Relaxed crystal structures

HfTaB4 (P6/mmm), relaxed in r2SCAN:
{"group": "P6/mmm", "cell": {"a": 3.113, "c": 6.764}, "sites": [["Hf", "1a", 0, 0, 0], ["Ta", "1b", 0, 0, 0.5], ["B", "4h", "1/3", "2/3", 0.256]]}

Hf2InB2 (P-6m2), relaxed in r2SCAN:
{"group": "P-6m2", "cell": {"a": 3.194, "c": 8.341}, "sites": [["Hf", "2h", "1/3", "2/3", 0.3011], ["In", "1a", 0, 0, 0], ["B", "1b", 0, 0, 0.5], ["B", "1f", "2/3", "1/3", 0.5]]}

HfNbB4 (P6/mmm), relaxed in r2SCAN:
{"group": "P6/mmm", "cell": {"a": 3.12, "c": 6.788}, "sites": [["Hf", "1a", 0, 0, 0], ["Nb", "1b", 0, 0, 0.5], ["B", "4h", "1/3", "2/3", 0.2543]]}

MgHfB4 (P6/mmm), relaxed in r2SCAN:
{"group": "P6/mmm", "cell": {"a": 3.109, "c": 7.04}, "sites": [["Hf", "1a", 0, 0, 0], ["Mg", "1b", 0, 0, 0.5], ["B", "4h", "1/3", "2/3", 0.246]]}

MgHfB4 (Immm), relaxed in r2SCAN:
{"group": "Immm", "cell": {"a": 3.114, "b": 5.368, "c": 7.016}, "sites": [["Hf", "2a", 0, 0, 0], ["Mg", "2c", 0.5, 0.5, 0], ["B", "8l", 0, 0.3322, 0.2526]]}

HfAlB4 (P6/mmm), relaxed in r2SCAN:
{"group": "P6/mmm", "cell": {"a": 3.041, "c": 6.895}, "sites": [["Hf", "1a", 0, 0, 0], ["Al", "1b", 0, 0, 0.5], ["B", "4h", "1/3", "2/3", 0.2655]]}

HfTaB4 (Immm), relaxed in r2SCAN:
{"group": "Immm", "cell": {"a": 3.116, "b": 5.387, "c": 6.76}, "sites": [["Hf", "2a", 0, 0, 0], ["Ta", "2c", 0.5, 0.5, 0], ["B", "8l", 0, 0.3335, 0.2498]]}

HfWB4 (Immm), relaxed in PBEsol:
{"group": "Immm", "cell": {"a": 3.093, "b": 5.331, "c": 6.635}, "sites": [["Hf", "2a", 0, 0, 0], ["W", "2c", 0.5, 0.5, 0], ["B", "8l", 0, 0.3341, 0.2503]]}

HfTaB4 (Immm), relaxed in PBEsol:
{"group": "Immm", "cell": {"a": 3.111, "b": 5.379, "c": 6.696}, "sites": [["Hf", "2a", 0, 0, 0], ["Ta", "2c", 0.5, 0.5, 0], ["B", "8l", 0, 0.3334, 0.2497]]}

HfB (Pnma), relaxed in r2SCAN:
{"group": "Pnma", "cell": {"a": 6.522, "b": 3.218, "c": 4.922}, "sites": [["Hf", "4c", 0.1779, 0.25, 0.1253], ["B", "4c", 0.0292, 0.25, 0.5944]]}

HfWB2 (Amm2), relaxed in PBEsol:
{"group": "Amm2", "cell": {"a": 3.146, "b": 3.253, "c": 8.772}, "sites": [["Hf", "2a", 0, 0, 0.144], ["W", "2b", 0.5, 0, 0.8539], ["B", "2a", 0, 0, 0.434], ["B", "2b", 0.5, 0, 0.5461]]}

HfMo2B3 (Cmcm), relaxed in r2SCAN:
{"group": "Cmcm", "cell": {"a": 9.787, "b": 8.644, "c": 3.122}, "sites": [["Hf", "4c", 0, 0.1488, 0.25], ["Mo", "8g", 0.3341, 0.1432, 0.25], ["B", "4c", 0, 0.4436, 0.25], ["B", "8g", 0.3254, 0.4396, 0.25]]}

HfCo3B2 (P6/mmm), relaxed in PBEsol:
{"group": "P6/mmm", "cell": {"a": 4.761, "c": 3.036}, "sites": [["Hf", "1a", 0, 0, 0], ["B", "2c", "1/3", "2/3", 0], ["Co", "3g", 0.5, 0, 0.5]]}

HfTaB3 (Cmcm), relaxed in PBEsol:
{"group": "Cmcm", "cell": {"a": 3.337, "b": 22.248, "c": 3.114}, "sites": [["Hf", "4c", 0, 0.4375, 0.25], ["Ta", "4c", 0, 0.2949, 0.25], ["B", "4c", 0, 0.02, 0.25], ["B", "4c", 0, 0.1045, 0.25], ["B", "4c", 0, 0.8624, 0.25]]}

HfTaB3 (Cmcm), relaxed in r2SCAN:
{"group": "Cmcm", "cell": {"a": 3.378, "b": 19.565, "c": 3.147}, "sites": [["Hf", "4c", 0, 0.43, 0.25], ["Ta", "4c", 0, 0.7043, 0.25], ["B", "4c", 0, 0.0233, 0.25], ["B", "4c", 0, 0.1165, 0.25], ["B", "4c", 0, 0.8338, 0.25]]}
